Relaxed crystal structures

PtIn2Se5 (R-3m), relaxed in r2SCAN+rVV10:
{"group": "R-3m", "cell": {"a": 3.909, "c": 47.23}, "sites": [["Pt", "3a", 0, 0, 0], ["In", "6c", 0, 0, 0.4484], ["Se", "3b", 0, 0, 0.5], ["Se", "6c", 0, 0, 0.2457], ["Se", "6c", 0, 0, 0.3589]]}

PtIn2Se5 (R-3m), relaxed in r2SCAN+rVV10:
{"group": "R-3m", "cell": {"a": 3.863, "c": 43.546}, "sites": [["Pt", "3a", 0, 0, 0], ["In", "6c", 0, 0, 0.1238], ["Se", "3b", 0, 0, 0.5], ["Se", "6c", 0, 0, 0.2414], ["Se", "6c", 0, 0, 0.3615]]}

PtIn2Se5 (C2/c), relaxed in r2SCAN+rVV10:
{"group": "C2/c", "cell": {"a": 6.664, "b": 19.523, "c": 12.435, "beta": 103.35}, "sites": [["In", "4e", 0, 0.0465, 0.25], ["In", "4e", 0, 0.26, 0.25], ["Pt", "4e", 0, 0.4563, 0.25], ["Pt", "4e", 0, 0.649, 0.25], ["In", "8f", 0.0648, 0.8505, 0.4093], ["Se", "8f", 0.4328, 0.8642, 0.3795], ["Se", "8f", 0.8468, 0.962, 0.3843], ["Se", "8f", 0.4019, 0.0522, 0.3618], ["Se", "8f", 0.8609, 0.1537, 0.3667], ["Se", "8f", 0.3805, 0.2327, 0.3778]]}

PtIn2Se5 (P-1), relaxed in r2SCAN+rVV10:
{"group": "P-1", "cell": {"a": 9.897, "b": 10.766, "c": 7.848, "alpha": 90.04, "beta": 101.38, "gamma": 105.62}, "sites": [["Pt", "2i", 0.3125, 0.7061, 0.4482], ["In", "2i", 0.3374, 0.7087, 0.9624], ["In", "2i", 0.1091, 0.3999, 0.6471], ["Pt", "2i", 0.1088, 0.9057, 0.1561], ["In", "2i", 0.2774, 0.0485, 0.6982], ["In", "2i", 0.2881, 0.3295, 0.1962], ["Se", "2i", 0.0589, 0.1259, 0.1424], ["Se", "2i", 0.1242, 0.6761, 0.1724], ["Se", "2i", 0.3175, 0.4571, 0.9274], ["Se", "2i", 0.3164, 0.9548, 1.0018], ["Se", "2i", 0.057, 0.1427, 0.632], ["Se", "2i", 0.1252, 0.6572, 0.6339], ["Se", "2i", 0.3189, 0.4743, 0.4724], ["Se", "2i", 0.3166, 0.9391, 0.4165], ["Se", "2i", 0.501, 0.2209, 0.2761], ["Se", "2i", 0.4885, 0.2679, 0.7224]]}

PtInGaSe5 (P-1), no spin, relaxed in r2SCAN+rVV10:
{"group": "P-1", "cell": {"a": 9.719, "b": 10.57, "c": 7.685, "alpha": 90.35, "beta": 101.07, "gamma": 105.34}, "sites": [["Pt", "2i", 0.3185, 0.7075, 0.449], ["In", "2i", 0.3402, 0.7114, 0.9608], ["In", "2i", 0.1132, 0.3967, 0.6476], ["Pt", "2i", 0.1074, 0.9102, 0.1586], ["Ga", "2i", 0.2796, 0.0517, 0.7024], ["Ga", "2i", 0.2849, 0.3292, 0.1917], ["Se", "2i", 0.0649, 0.137, 0.1446], ["Se", "2i", 0.1251, 0.6785, 0.1732], ["Se", "2i", 0.3159, 0.4523, 0.9408], ["Se", "2i", 0.315, 0.9617, 0.9914], ["Se", "2i", 0.0671, 0.1367, 0.6309], ["Se", "2i", 0.128, 0.6569, 0.6367], ["Se", "2i", 0.3181, 0.4676, 0.4563], ["Se", "2i", 0.3162, 0.9456, 0.4306], ["Se", "2i", 0.4871, 0.2267, 0.2724], ["Se", "2i", 0.4772, 0.2581, 0.7238]]}

PtInGaSe5 (C2/c), no spin, relaxed in r2SCAN+rVV10:
{"group": "C2/c", "cell": {"a": 6.563, "b": 19.22, "c": 12.07, "beta": 102.9}, "sites": [["In", "4e", 0, 0.0422, 0.25], ["In", "4e", 0, 0.2584, 0.25], ["Pt", "4e", 0, 0.4522, 0.25], ["Pt", "4e", 0, 0.6494, 0.25], ["Ga", "8f", 0.062, 0.8489, 0.4088], ["Se", "8f", 0.4127, 0.8613, 0.3829], ["Se", "8f", 0.8516, 0.9537, 0.3881], ["Se", "8f", 0.402, 0.0502, 0.3645], ["Se", "8f", 0.8638, 0.1511, 0.3727], ["Se", "8f", 0.3867, 0.2375, 0.381]]}

PtIn2Se5 (I41), relaxed in r2SCAN+rVV10:
{"group": "I4_1", "cell": {"a": 17.367, "c": 10.884}, "sites": [["Pt", "8b", 0.2016, 0.1585, 0.1359], ["Pt", "8b", 0.951, 0.4039, 0.875], ["In", "8b", 0.0157, 0.2594, 0.1135], ["In", "8b", 0.0626, 0.1043, 0.3758], ["In", "8b", 0.3085, 0.8651, 0.6351], ["In", "8b", 0.0953, 0.7032, 0.5079], ["Se", "8b", 0.0512, 0.5896, 0.6448], ["Se", "8b", 0.0859, 0.455, 0.8764], ["Se", "8b", 0.1653, 0.2964, 0.154], ["Se", "8b", 0.2057, 0.161, 0.3671], ["Se", "8b", 0.0187, 0.2554, 0.3717], ["Se", "8b", 0.0643, 0.1119, 0.1281], ["Se", "8b", 0.2328, 1.0009, 0.6184], ["Se", "8b", 0.292, 0.8565, 0.8826], ["Se", "8b", 0.0957, 0.9551, 0.8551], ["Se", "8b", 0.1527, 0.8174, 0.6322]]}

PtIn2Se5 (C2/m), relaxed in r2SCAN+rVV10:
{"group": "C2/m", "cell": {"a": 32.895, "b": 3.849, "c": 6.78, "beta": 110.58}, "sites": [["In", "2a", 0, 0, 0], ["In", "2d", 0, 0.5, 0.5], ["In", "4i", 0.1136, 0.5, 0.0716], ["Pt", "4i", 0.2032, 0, 0.0147], ["Se", "4i", 0.0523, 0.5, 0.2465], ["Se", "4i", 0.9493, 0, 0.2507], ["Se", "4i", 0.1649, 0, 0.2789], ["Se", "4i", 0.8425, 0.5, 0.1949], ["Se", "4i", 0.2506, 0.5, 0.2085]]}

PtIn2Se5 (C2/m), relaxed in r2SCAN+rVV10:
{"group": "C2/m", "cell": {"a": 33.155, "b": 3.922, "c": 7.87, "beta": 128.62}, "sites": [["In", "4i", 0.1121, 0.5, 0.0623], ["Pt", "4i", 0.205, 0, 0.0143], ["In", "4i", 0.056, 0, 0.3669], ["Se", "4i", 0.9946, 0.5, 0.2469], ["Se", "4i", 0.1274, 0, 0.3298], ["Se", "4i", 0.214, 0.5, 0.244], ["Se", "4i", 0.8908, 0, 0.198], ["Se", "4i", 0.7989, 0.5, 0.2013]]}

PtIn2Se5 (P-3m1), relaxed in r2SCAN+rVV10:
{"group": "P-3m1", "cell": {"a": 3.867, "c": 129.835}, "sites": [["Pt", "1a", 0, 0, 0], ["Pt", "2c", 0, 0, 0.0375], ["Pt", "2c", 0, 0, 0.075], ["Pt", "2c", 0, 0, 0.1124], ["Pt", "2c", 0, 0, 0.1499], ["Se", "2d", "1/3", "2/3", 0.0095], ["Se", "2d", "1/3", "2/3", 0.0469], ["Se", "2d", "1/3", "2/3", 0.0844], ["Se", "2d", "1/3", "2/3", 0.1219], ["Se", "2d", "1/3", "2/3", 0.1594], ["Se", "2d", "2/3", "1/3", 0.028], ["Se", "2d", "2/3", "1/3", 0.0655], ["Se", "2d", "2/3", "1/3", 0.103], ["Se", "2d", "2/3", "1/3", 0.1405], ["Se", "2d", "2/3", "1/3", 0.1805], ["In", "2c", 0, 0, 0.1913], ["Se", "2d", "1/3", "2/3", 0.2055], ["In", "2d", "2/3", "1/3", 0.2201], ["Se", "2c", 0, 0, 0.2306], ["Se", "2d", "1/3", "2/3", 0.2541], ["In", "2d", "2/3", "1/3", 0.2648], ["Se", "2c", 0, 0, 0.2791], ["In", "2d", "1/3", "2/3", 0.2936], ["Se", "2d", "2/3", "1/3", 0.3042], ["Se", "2c", 0, 0, 0.3277], ["In", "2d", "1/3", "2/3", 0.3383], ["Se", "2d", "2/3", "1/3", 0.3527], ["In", "2c", 0, 0, 0.3672], ["Se", "2d", "1/3", "2/3", 0.3778], ["Se", "2d", "2/3", "1/3", 0.4013], ["In", "2c", 0, 0, 0.412], ["Se", "2d", "1/3", "2/3", 0.4264], ["In", "2d", "2/3", "1/3", 0.4408], ["Se", "2c", 0, 0, 0.4514], ["Se", "2d", "1/3", "2/3", 0.475], ["In", "2d", "2/3", "1/3", 0.4856], ["Se", "1b", 0, 0, 0.5]]}

PtIn2Se5 (I-4m2), relaxed in r2SCAN+rVV10:
{"group": "I-4m2", "cell": {"a": 7.776, "c": 54.035}, "sites": [["In", "4f", 0, 0.5, 0.0521], ["In", "4e", 0.5, 0.5, 0.1106], ["In", "8i", 0.5, 0.2287, 0.0277], ["In", "8i", 0.2488, 0, 0.0811], ["In", "8i", 0, 0.2216, 0.1363], ["Pt", "8i", 0.2522, 0.5, 0.183], ["Pt", "8i", 0.5, 0.2505, 0.2278], ["Se", "8i", 0.2467, 0, 0.0309], ["Se", "8i", 0.2679, 0.5, 0.0238], ["Se", "8i", 0, 0.2488, 0.0837], ["Se", "8i", 0.5, 0.2478, 0.0795], ["Se", "8i", 0.2242, 0.5, 0.137], ["Se", "8i", 0.2567, 0, 0.1318], ["Se", "8i", 0.5, 0.2887, 0.1821], ["Se", "8i", 0, 0.2887, 0.1857], ["Se", "8i", 0.2896, 0, 0.2264], ["Se", "8i", 0.2875, 0.5, 0.2285]]}

PtIn2Se5 (R-3m), relaxed in r2SCAN+rVV10:
{"group": "R-3m", "cell": {"a": 7.772, "c": 94.128}, "sites": [["In", "3a", 0, 0, 0], ["Pt", "18h", 0.1668, 0.8332, 0.0314], ["Pt", "6c", 0, 0, 0.3954], ["In", "18h", 0.4989, 0.5011, 0.0921], ["In", "6c", 0, 0, 0.2036], ["In", "6c", 0, 0, 0.1218], ["In", "6c", 0, 0, 0.4707], ["In", "9d", 0.5, 0, 0.5], ["Se", "18h", 0.8407, 0.1593, 0.018], ["Se", "6c", 0, 0, 0.3514], ["Se", "6c", 0, 0, 0.0445], ["Se", "18h", 0.4807, 0.5193, 0.046], ["Se", "18h", 0.1727, 0.8273, 0.0766], ["Se", "6c", 0, 0, 0.2556], ["Se", "6c", 0, 0, 0.4439], ["Se", "18h", 0.8224, 0.1776, 0.112], ["Se", "6c", 0, 0, 0.1503], ["Se", "18h", 0.5099, 0.4901, 0.1492]]}

PtIn2Se5 (I41/amd), relaxed in r2SCAN+rVV10:
{"group": "I4_1/amd", "origin": 1, "cell": {"a": 7.805, "c": 53.392}, "sites": [["Pt", "16h", 0.5, 0.2528, 0.0227], ["In", "16h", 0.2219, 0, 0.0698], ["In", "8c", 0, 0.25, 0.125], ["In", "8e", 0.5, 0.5, 0.096], ["Se", "16h", 0.2905, 0, 0.0199], ["Se", "16h", 0.2881, 0.5, 0.0232], ["Se", "16h", 0, 0.256, 0.0739], ["Se", "16h", 0.5, 0.2249, 0.0692], ["Se", "16h", 0.2468, 0.5, 0.1274]]}

PtIn2Se5 (I-4m2), relaxed in r2SCAN:
{"group": "I-4m2", "cell": {"a": 7.827, "c": 54.543}, "sites": [["In", "4f", 0, 0.5, 0.0519], ["In", "4e", 0.5, 0.5, 0.1102], ["In", "8i", 0.5, 0.2302, 0.0279], ["In", "8i", 0.2487, 0, 0.0809], ["In", "8i", 0, 0.2237, 0.1355], ["Pt", "8i", 0.2529, 0.5, 0.1826], ["Pt", "8i", 0.5, 0.2504, 0.2276], ["Se", "8i", 0.2501, 0, 0.0311], ["Se", "8i", 0.2675, 0.5, 0.0236], ["Se", "8i", 0, 0.2486, 0.0831], ["Se", "8i", 0.5, 0.2473, 0.0794], ["Se", "8i", 0.2261, 0.5, 0.1368], ["Se", "8i", 0.2529, 0, 0.131], ["Se", "8i", 0.5, 0.29, 0.1823], ["Se", "8i", 0, 0.2912, 0.1846], ["Se", "8i", 0.2911, 0, 0.2269], ["Se", "8i", 0.289, 0.5, 0.2278]]}

PtIn2Se5 (R-3m), relaxed in r2SCAN+rVV10:
{"group": "R-3m", "cell": {"a": 3.865, "c": 86.717}, "sites": [["Pt", "6c", 0, 0, 0.0279], ["In", "6c", 0, 0, 0.0897], ["In", "6c", 0, 0, 0.2006], ["Se", "6c", 0, 0, 0.1486], ["Se", "6c", 0, 0, 0.2598], ["Se", "6c", 0, 0, 0.3195], ["Se", "6c", 0, 0, 0.3755], ["Se", "6c", 0, 0, 0.4443]]}
